Relaxed surfaces of Y5Hg3 (P63/mcm)

Miller indices refer to the conventional cell with roughly a = 8.8 Å, c = 6.4 Å. A slab's termination, or an adsorbate's site, needn't be the most stable one. Unless it was free, the lattice is the bulk crystal's, which may come from another functional.

A (11-22) slab (24 Hg and 40 Y atoms, net moment 11.2 μB), relaxed in r2SCAN+rVV10 with the first 32 atoms held:
64
Lattice="10.9379 0 0 0 15.4743 0 0 0 24.5717" pbc="T T F"
Hg 3.817 7.737 10.227
Y 9.135 5.862 10.333
Y 9.135 9.612 10.333
Hg 3.093 3.09 10.738
Hg 3.093 12.384 10.738
Y 2.782 0 10.958
Y 8.14 0 11.037
Y 10.93 2.579 10.997
Y 5.461 5.158 10.997
Y 5.461 10.316 10.997
Y 10.93 12.895 10.997
Hg 7.828 3.09 11.256
Hg 7.828 12.384 11.256
Y 1.786 5.862 11.661
Y 1.786 9.612 11.661
Hg 7.105 7.737 11.767
Hg 0.168 0 12.804
Y 5.487 1.875 12.91
Y 5.487 13.599 12.91
Hg 10.383 4.647 13.315
Hg 10.383 10.827 13.315
Y 10.071 7.737 13.535
Y 1.812 2.579 13.574
Y 7.281 5.158 13.574
Y 4.491 7.737 13.614
Y 7.281 10.316 13.574
Y 1.812 12.895 13.574
Hg 4.18 4.647 13.834
Hg 4.18 10.827 13.834
Y 9.076 1.875 14.238
Y 9.076 13.599 14.238
Hg 3.456 0 14.345
Hg 7.765 0 8.051
Y 1.978 1.922 8.12
Y 1.978 13.552 8.12
Y 9.119 2.769 8.233
Y 9.119 12.706 8.233
Y 3.629 5.167 8.29
Y 3.629 10.308 8.29
Hg 6.812 4.693 8.407
Hg 6.812 10.781 8.407
Y 6.521 7.737 8.615
Hg 0.68 4.65 8.81
Y 0.923 7.737 8.751
Hg 0.68 10.824 8.81
Hg 10.756 0 9.094
Y 5.514 1.895 9.159
Y 5.514 13.579 9.159
Y 1.759 5.842 15.412
Y 1.759 9.633 15.412
Hg 7.455 7.737 15.478
Y 6.35 0 15.82
Hg 6.593 3.087 15.761
Hg 6.593 12.387 15.761
Y 0.752 0 15.957
Hg 0.461 3.044 16.164
Hg 0.461 12.43 16.164
Y 3.644 2.571 16.281
Y 9.092 4.968 16.338
Y 9.092 10.506 16.338
Y 3.644 12.904 16.281
Y 5.295 5.815 16.452
Hg 10.446 7.737 16.521
Y 5.295 9.659 16.452

A (21-31) slab (24 Hg and 40 Y atoms, net moment 8.8 μB), relaxed in r2SCAN+rVV10 with the first 28 atoms held:
64
Lattice="10.9379 0 0 3.6324 15.0301 0 0 0 25.1203" pbc="T T F"
Y 3.666 7.024 10.611
Y 9.101 13.702 10.791
Hg 4.914 10.206 11.104
Hg 12.203 13.217 11.096
Y 10.964 0.675 11.173
Y 11.9 4.385 11.213
Y 6.319 4.453 11.254
Y 7.255 8.163 11.294
Hg 9.649 10.651 11.371
Hg 6 13.661 11.363
Y 12.75 10.165 11.676
Y 3.615 1.813 11.856
Y 7.289 0.882 12.118
Hg 9.286 5.968 12.164
Hg 12.574 7.289 12.957
Y 3.632 12.375 13.002
Y 7.307 11.443 13.264
Y 9.11 3.091 13.445
Hg 1.273 2.606 13.749
Y 3.666 5.094 13.826
Hg 8.554 14.625 13.757
Y 4.602 8.804 13.867
Y 9.96 8.871 13.907
Y 10.896 12.582 13.948
Hg 9.657 0.04 14.024
Hg 6.008 3.05 14.016
Y 5.453 14.584 14.329
Y 7.255 6.232 14.51
Y 7.193 3.275 7.832
Hg 9.199 13.761 7.873
Y 10.992 2.699 8.127
Y 5.428 8.926 8.219
Hg 12.161 5.727 8.593
Hg 8.584 8.961 8.58
Y 10.878 11.217 8.611
Y 8.347 0.036 8.685
Y 2.748 0.23 8.707
Hg 5.907 5.994 8.704
Y 3.621 3.831 8.8
Hg 2.466 9.427 8.814
Y 8.935 5.83 8.937
Y 3.671 12.377 9.248
Y 7.181 11.555 9.404
Hg 5.518 1.489 9.464
Hg 8.965 2.948 10.328
Y 10.972 7.936 10.32
Y 10.888 5.32 14.8
Hg 12.894 10.309 14.793
Y 3.741 1.701 15.716
Hg 5.403 11.768 15.656
Y 7.25 0.88 15.872
Y 1.986 7.426 16.184
Hg 8.456 3.83 16.306
Y 7.3 9.426 16.32
Hg 5.015 7.263 16.416
Y 8.174 13.027 16.414
Y 13.512 13.221 16.435
Y 10.981 2.039 16.509
Hg 2.337 4.296 16.54
Hg 9.698 7.529 16.528
Y 5.494 4.331 16.902
Y 10.867 10.557 16.994
Hg 5.355 14.525 17.247
Y 3.729 9.982 17.289

A (10-12) slab (24 Hg and 40 Y atoms, net moment 8.3 μB), relaxed in r2SCAN+rVV10 with the first 28 atoms held:
64
Lattice="8.9341 0 0 0 16.7115 0 0 0 26.3986" pbc="T T F"
Y 7.851 4.715 11.03
Y 5.55 13.071 11.03
Y 0 8.35 11.252
Y 4.467 16.706 11.252
Y 2.165 2.978 11.738
Hg 5.366 2.978 11.738
Y 2.302 11.334 11.738
Hg 8.035 11.334 11.738
Y 4.467 5.962 12.225
Y 0 14.318 12.225
Y 7.851 1.242 12.447
Y 5.55 9.598 12.447
Hg 1.784 0.117 12.905
Hg 2.683 8.473 12.905
Hg 7.15 7.031 13.493
Hg 6.251 15.387 13.493
Y 1.083 5.906 13.952
Y 3.384 14.262 13.952
Y 4.467 1.186 14.173
Y 0 9.542 14.173
Hg 3.568 4.17 14.66
Y 6.769 4.17 14.66
Hg 0.899 12.526 14.66
Y 6.632 12.526 14.66
Y 4.467 7.154 15.147
Y 0 15.509 15.147
Y 1.083 2.434 15.368
Y 3.384 10.789 15.368
Hg 7.291 4.696 7.938
Hg 6.11 13.052 7.938
Y 0.021 7.194 8.241
Y 4.446 15.549 8.241
Y 1.088 3.443 8.442
Y 3.379 11.799 8.442
Hg 3.602 1.788 8.972
Hg 0.865 10.144 8.972
Y 6.752 1.816 9.075
Y 6.65 10.172 9.075
Y 4.495 4.702 9.159
Y 8.906 13.058 9.159
Y 1.081 0.07 9.786
Y 3.386 8.426 9.786
Hg 6.273 7.267 10.001
Hg 7.128 15.622 10.001
Hg 1.803 5.795 10.329
Hg 2.664 14.151 10.329
Hg 7.131 1.353 16.07
Hg 6.27 9.709 16.07
Hg 1.806 8.238 16.397
Hg 2.661 16.593 16.397
Y 7.853 7.078 16.613
Y 5.548 15.434 16.613
Y 4.439 2.446 17.239
Y 0.028 10.802 17.239
Y 2.182 5.332 17.323
Y 2.285 13.688 17.323
Hg 5.332 5.36 17.427
Hg 8.069 13.716 17.427
Y 7.846 3.705 17.956
Y 5.555 12.061 17.956
Y 4.488 8.311 18.157
Y 8.913 16.666 18.157
Hg 1.643 2.452 18.46
Hg 2.824 10.808 18.46

A (10-10) slab (12 Hg and 20 Y atoms, net moment 4.2 μB), relaxed in r2SCAN+rVV10 with the first 12 atoms held:
32
Lattice="6.3103 0 0 0 8.9341 0 0 0 28.899" pbc="T T F"
Hg 1.578 2.683 12.297
Hg 4.733 6.251 12.297
Y 0 0 12.808
Y 3.155 0 12.808
Y 4.733 3.384 13.512
Y 1.578 5.55 13.512
Hg 4.733 0.899 15.387
Y 1.578 2.302 15.387
Y 4.733 6.632 15.387
Hg 1.578 8.035 15.387
Y 4.733 3.384 17.262
Y 1.578 5.55 17.262
Y 4.733 2.369 7.735
Hg 1.578 3.436 7.705
Hg 4.733 5.498 7.705
Y 1.578 6.565 7.735
Y 1.578 1.087 9.594
Y 4.733 7.847 9.594
Y 0 4.467 10.241
Y 3.155 4.467 10.241
Hg 4.733 1.774 10.698
Hg 1.578 7.16 10.698
Y 0 0 17.971
Y 3.155 0 17.971
Hg 1.578 2.717 18.422
Hg 4.733 6.217 18.422
Hg 4.733 1.773 20.166
Hg 1.578 7.161 20.166
Y 0 4.467 20.464
Y 3.155 4.467 20.464
Y 1.578 1.168 20.999
Y 4.733 7.766 20.999

A (11-21) slab (18 Hg and 30 Y atoms, net moment 7 μB), relaxed in r2SCAN+rVV10 with the first 16 atoms held:
48
Lattice="10.9379 0 0 -0.0081 10.9379 0 0 0 25.2986" pbc="T T F"
Y 10.93 3.641 11.324
Y 7.255 4.608 11.296
Y 4.602 7.259 11.296
Y 3.632 10.932 11.324
Y 9.96 7.314 11.352
Y 7.307 9.965 11.352
Y 10.896 10.904 12.291
Hg 8.562 1.995 12.602
Hg 1.988 8.564 12.602
Hg 2.359 2.361 12.969
Y 5.461 1.816 13.147
Y 1.812 5.462 13.147
Hg 4.914 4.917 13.325
Hg 9.649 5.284 13.692
Hg 5.277 9.653 13.692
Y 7.307 7.312 14.003
Y 10.598 6.989 7.767
Y 6.981 10.603 7.767
Y 6.462 3.8 7.894
Y 3.795 6.465 7.894
Y 3.884 1.192 8.066
Y 1.189 3.885 8.066
Hg 9.192 4.662 8.878
Y 7.15 7.155 8.885
Hg 4.656 9.195 8.878
Hg 9.367 9.374 9.127
Y 9.284 1.515 9.428
Y 1.508 9.285 9.428
Hg 1.457 1.458 9.831
Hg 6.168 1.68 10.067
Hg 1.675 6.169 10.067
Y 3.812 3.815 10.49
Y 10.81 8.171 14.807
Y 8.163 10.816 14.807
Y 7.235 3.785 14.931
Y 3.78 7.238 14.931
Y 10.909 2.7 15.008
Y 2.692 10.911 15.008
Y 3.726 3.728 15.957
Hg 5.498 1.235 16.092
Hg 1.231 5.499 16.092
Hg 6.072 6.076 16.655
Hg 8.484 8.491 16.756
Y 9.257 5.515 16.901
Y 5.508 9.261 16.901
Hg 8.623 2.082 16.97
Hg 2.076 8.624 16.97
Y 10.641 10.648 17.228

A (20-21) slab (24 Hg and 40 Y atoms, net moment 7.4 μB), relaxed in r2SCAN+rVV10 with the first 22 atoms held:
64
Lattice="8.9341 0 0 4.467 14.8035 0 0 0 28.1704" pbc="T T F"
Y 3.384 3.661 11.662
Y 8.934 5.374 11.886
Hg 2.683 6.986 12.275
Hg 10.718 10.489 12.597
Y 4.467 12.102 12.986
Y 10.017 13.814 13.21
Hg 0.899 2.681 13.261
Y 6.632 2.681 13.261
Y 5.55 6.351 13.311
Y 8.934 8.064 13.535
Hg 6.251 9.676 13.924
Hg 7.15 13.179 14.246
Y 4.467 14.791 14.635
Y 3.384 1.701 14.859
Y 2.302 5.371 14.91
Hg 8.035 5.371 14.91
Y 3.384 9.041 14.96
Y 8.934 10.754 15.185
Hg 11.617 12.366 15.573
Hg 6.251 1.066 15.895
Y 8.934 2.678 16.284
Y 5.55 4.391 16.508
Hg 7.171 2.472 7.865
Y 4.266 3.679 8.162
Y 7.748 5.683 8.513
Y 13.324 14.561 8.502
Y 6.713 9.713 8.627
Hg 3.578 9.763 8.66
Y 7.986 13.29 8.654
Hg 2.643 1.322 8.958
Hg 1.782 5.243 9.334
Y 4.439 6.674 9.626
Y 10.008 8.424 9.926
Hg 5.393 12.11 9.914
Y 11.064 12.113 10.081
Y 5.549 0.992 10.164
Y 9.094 2.596 10.214
Hg 6.194 4.161 10.588
Hg 7.155 7.797 10.885
Y 4.473 9.321 11.493
Hg 12.515 14.68 11.494
Y 2.262 0.005 11.637
Y 7.833 11.176 11.631
Y 6.672 8.046 16.533
Y 5.568 11.679 16.539
Hg 9.82 8.175 16.676
Y 8.928 13.534 16.677
Hg 1.779 0.255 17.286
Hg 2.74 3.891 17.582
Y 8.774 5.456 17.956
Y 3.385 7.059 18.007
Y 11.271 10.743 18.089
Y 12.328 14.431 18.244
Hg 8.008 10.745 18.257
Y 4.495 1.377 18.544
Hg 7.152 2.809 18.836
Hg 6.291 6.729 19.212
Y 5.416 9.566 19.516
Y 6.688 13.142 19.544
Hg 9.823 13.092 19.511
Y 1.186 2.369 19.657
Y 9.011 8.294 19.668
Y 4.668 4.373 20.009
Hg 1.763 5.58 20.305

A (21-32) slab (30 Hg and 50 Y atoms, net moment 13.9 μB), relaxed in r2SCAN+rVV10 with the first 30 atoms held:
80
Lattice="10.9379 0 0 3.6568 18.5935 0 0 0 25.309" pbc="T T F"
Hg 6.024 8.143 10.725
Y 7.272 2.358 10.997
Y 7.28 16.204 11.062
Hg 9.302 4.713 11.151
Y 9.126 7.862 11.225
Hg 12.227 8.431 11.157
Y 10.954 17.158 11.225
Y 10.946 2.14 11.94
Y 12.774 11.437 11.94
Hg 9.673 10.868 12.007
Hg 12.598 14.585 12.014
Y 3.683 3.094 12.102
Y 3.691 16.941 12.167
Hg 4.938 11.155 12.439
Y 6.336 5.693 12.622
Y 11.916 5.737 12.687
Hg 2.376 0.275 12.87
Y 7.28 13.083 13.142
Y 3.631 8.337 13.207
Hg 8.579 0.563 13.302
Hg 9.31 15.439 13.295
Y 7.305 9.29 13.369
Y 9.134 18.587 13.369
Y 9.126 3.569 14.084
Y 10.954 12.866 14.084
Hg 6.024 3 14.152
Hg 8.95 6.717 14.158
Y 3.691 13.819 14.247
Y 10.98 9.073 14.312
Hg 1.289 3.287 14.584
Y 5.573 8.491 7.671
Y 7.534 17.735 7.651
Hg 2.364 8.214 7.833
Hg 5.022 11.942 8.134
Y 7.089 0.414 8.151
Y 7.328 14.092 8.217
Hg 8.475 8.324 8.349
Y 4.342 2.946 8.594
Hg 9.79 16.044 8.596
Y 9.911 2.985 8.664
Y 11.059 6.41 8.912
Y 10.878 10.193 8.912
Hg 5.143 16.164 8.9
Y 7.223 5.46 9.025
Y 13.022 15.727 8.967
Hg 12.835 12.62 9.162
Y 1.716 0.51 9.731
Hg 1.671 3.833 9.805
Hg 9.536 0.202 9.944
Y 3.649 9.924 9.867
Y 7.259 10.925 9.989
Y 3.669 6.235 10.126
Hg 4.86 0.454 10.292
Y 10.06 13.605 10.521
Y 4.608 13.72 10.666
Y 6.362 16.304 14.643
Y 11.849 16.419 14.788
Hg 2.454 10.976 15.017
Y 3.644 5.195 15.183
Y 10.992 0.506 15.32
Y 3.665 1.507 15.442
Hg 8.716 11.228 15.365
Hg 5.643 7.598 15.504
Y 5.598 10.92 15.578
Hg 9.073 17.403 16.147
Y 11.028 5.97 16.285
Y 8.886 14.297 16.342
Y 7.373 1.238 16.397
Y 7.193 5.021 16.397
Hg 5.828 13.859 16.409
Y 8.34 8.445 16.645
Y 2.972 8.485 16.715
Hg 12.118 13.98 16.713
Hg 9.776 3.106 16.96
Y 3.642 15.932 17.092
Y 11.163 11.016 17.158
Hg 5.948 18.081 17.175
Hg 4.949 3.216 17.476
Y 1.74 2.94 17.638
Y 3.436 12.289 17.658

A (21-30) slab (24 Hg and 40 Y atoms, net moment 7.1 μB), relaxed in r2SCAN+rVV10 with the first 32 atoms held:
64
Lattice="6.3103 0 0 0 23.6373 0 0 0 25.8379" pbc="T T F"
Hg 4.733 4.386 10.583
Hg 4.733 9.116 10.574
Y 4.733 18.93 10.703
Y 4.733 1.279 10.793
Y 0 11.819 10.969
Y 3.155 11.819 10.969
Hg 1.578 20.256 11.163
Y 4.733 15.247 11.412
Y 1.578 3.325 11.501
Hg 4.733 21.954 11.751
Y 0 6.754 11.944
Y 3.155 6.754 11.944
Y 1.578 17.293 12.121
Y 1.578 23.28 12.21
Hg 1.578 9.456 12.339
Hg 1.578 14.186 12.331
Hg 4.733 12.828 13.507
Hg 4.733 17.558 13.499
Y 4.733 3.734 13.628
Y 4.733 9.721 13.717
Y 0 20.261 13.894
Y 3.155 20.261 13.894
Hg 1.578 5.06 14.087
Y 4.733 0.052 14.336
Y 1.578 11.767 14.426
Hg 4.733 6.758 14.675
Y 0 15.195 14.869
Y 3.155 15.195 14.869
Y 1.578 2.098 15.045
Y 1.578 8.084 15.135
Hg 1.578 17.898 15.264
Hg 1.578 22.628 15.255
Hg 4.733 0.72 7.796
Hg 4.733 19.516 7.858
Y 4.733 10.733 7.968
Y 4.733 16.48 8.07
Y 3.159 3.386 8.193
Y 6.307 3.386 8.193
Hg 1.578 11.708 8.244
Y 4.733 6.735 8.602
Y 1.578 18.485 8.649
Hg 4.733 13.595 8.887
Y 0.001 21.957 9.051
Y 3.154 21.957 9.051
Y 1.578 14.763 9.246
Hg 1.578 5.795 9.307
Y 1.578 8.858 9.309
Hg 1.578 1.009 9.438
Hg 4.733 2.368 16.4
Y 4.733 18.156 16.529
Hg 4.733 21.219 16.53
Y 4.733 12.251 16.592
Y 3.156 5.057 16.787
Y 6.309 5.057 16.787
Hg 1.578 13.419 16.951
Y 4.733 8.53 17.189
Y 1.578 20.279 17.236
Hg 4.733 15.306 17.594
Y 0.004 23.628 17.645
Y 3.152 23.628 17.645
Y 1.578 10.534 17.768
Y 1.578 16.281 17.87
Hg 1.578 2.657 18.042
Hg 1.578 7.498 17.98
